Relaxed surfaces of Sc5CN4 (I4/m)

Miller indices refer to the conventional cell with roughly a = 7.2 Å, c = 4.5 Å. A slab's termination, or an adsorbate's site, needn't be the most stable one. Unless it was free, the lattice is the bulk crystal's, which may come from another functional.

A (310) slab (4 C, 16 N and 20 Sc atoms), relaxed in r2SCAN:
40
Lattice="4.5083 0 0 2.2541 11.3652 0 0 0 21.7994" pbc="T T F"
C 2.254 2.273 7.454
Sc 4.508 2.27 7.509
Sc 2.254 4.62 7.537
N 4.508 4.564 7.547
N 2.254 6.812 7.547
Sc 2.254 9.078 7.518
N 4.508 9.087 7.545
N 2.254 11.36 7.547
Sc 4.508 6.839 7.592
Sc 4.508 11.292 7.565
Sc 4.508 0.039 9.749
N 4.508 2.265 9.73
N 2.254 4.549 9.736
Sc 4.508 4.525 9.731
N 4.508 6.827 9.745
N 2.254 0.005 9.766
Sc 2.254 2.285 9.796
Sc 2.254 6.791 9.786
C 2.254 9.09 9.753
Sc 4.508 9.09 9.782
N 2.254 2.268 12.034
Sc 2.254 4.548 12.017
C 4.508 4.548 12.047
Sc 4.508 6.847 12.013
Sc 4.508 11.354 12.004
N 4.508 0.008 12.07
Sc 4.508 2.234 12.05
N 2.254 6.811 12.055
Sc 2.254 9.113 12.068
N 4.508 9.089 12.064
Sc 2.254 2.346 14.235
Sc 2.254 6.799 14.207
C 2.254 0 14.345
Sc 4.508 0.003 14.29
N 4.508 2.278 14.252
N 2.254 4.552 14.255
Sc 4.508 4.561 14.282
N 4.508 6.826 14.252
Sc 4.508 9.019 14.262
N 2.254 9.074 14.252

A (310) slab (5 C, 20 N and 25 Sc atoms), relaxed in r2SCAN:
50
Lattice="4.5058 0 0 2.2529 11.3658 0 0 0 24.074" pbc="T T F"
C 2.253 2.278 7.447
Sc 4.506 2.271 7.506
Sc 2.253 4.622 7.54
Sc 2.253 9.076 7.516
N 4.506 9.082 7.544
N 2.253 11.363 7.539
N 4.506 4.563 7.552
N 2.253 6.811 7.552
Sc 4.506 6.842 7.598
Sc 4.506 11.291 7.561
N 2.253 0.003 9.748
Sc 4.506 0.041 9.746
N 4.506 2.267 9.731
Sc 4.506 4.529 9.733
N 2.253 4.554 9.741
Sc 2.253 2.286 9.796
Sc 2.253 6.787 9.793
N 4.506 6.826 9.752
C 2.253 9.089 9.755
Sc 4.506 9.09 9.785
N 4.506 0.01 12.033
Sc 4.506 2.24 12.041
N 2.253 2.276 12.012
Sc 2.253 4.546 12.037
C 4.506 4.546 12.037
Sc 4.506 6.853 12.033
N 4.506 9.083 12.041
Sc 4.506 11.351 12.003
N 2.253 6.816 12.062
Sc 2.253 9.107 12.071
C 2.253 0.003 14.319
Sc 4.506 0.003 14.289
Sc 2.253 2.306 14.281
N 4.506 2.266 14.322
N 2.253 4.539 14.333
Sc 4.506 4.564 14.341
Sc 2.253 6.807 14.278
N 4.506 6.826 14.343
N 2.253 9.09 14.326
Sc 4.506 9.052 14.328
N 4.506 0.011 16.53
N 2.253 2.281 16.522
Sc 4.506 2.251 16.476
Sc 2.253 4.47 16.534
N 4.506 4.53 16.522
N 4.506 9.095 16.535
Sc 2.253 9.167 16.513
Sc 2.253 0.017 16.558
C 2.253 6.815 16.627
Sc 4.506 6.822 16.568

A (112) slab (5 C, 20 N and 25 Sc atoms), relaxed in r2SCAN with the first 18 atoms held:
50
Lattice="5.5598 0 0 0 10.1659 0 0 0 24.7897" pbc="T T F"
Sc 0 0 10.746
C 0 5.083 10.746
Sc 0.934 3.007 11.16
N 0.936 8.133 11.161
N 1.858 1.024 11.569
Sc 1.898 6.104 11.587
N 2.789 4.059 11.982
Sc 2.749 9.144 11.964
Sc 3.713 2.076 12.391
N 3.711 7.115 12.39
C 4.647 0 12.805
Sc 4.647 5.083 12.805
N 0.023 3.051 13.22
Sc 0.021 8.09 13.219
Sc 0.985 1.021 13.647
N 0.945 6.107 13.629
Sc 1.836 4.061 14.024
N 1.876 9.142 14.041
N 0.189 0.404 7.372
Sc 3.984 5.864 7.564
N 4.818 4.154 7.905
Sc 4.707 8.88 7.913
N 5.549 7.033 8.238
Sc 0.126 2.303 8.282
C 0.908 10.148 8.376
Sc 0.956 5.057 8.824
N 1.847 3.02 9.143
Sc 1.793 8.036 9.193
N 2.818 6.112 9.316
Sc 2.759 1.072 9.633
N 3.649 9.144 9.708
Sc 3.706 4.01 9.926
N 4.624 1.999 10.156
Sc 4.633 7.069 10.412
N 2.804 2.031 14.411
Sc 2.814 7.133 14.478
Sc 3.768 0.086 14.906
C 3.741 5.153 14.933
Sc 4.666 3.028 15.448
N 4.663 8.121 15.439
N 0.086 0.992 15.585
Sc 0.099 6.071 15.61
N 0.949 4.111 16.001
Sc 0.917 9.222 15.986
Sc 1.892 2.033 16.486
N 1.898 7.13 16.551
Sc 2.609 4.966 16.854
C 2.674 10.074 16.91
N 3.428 3.185 17.134
Sc 3.48 8.21 17.243
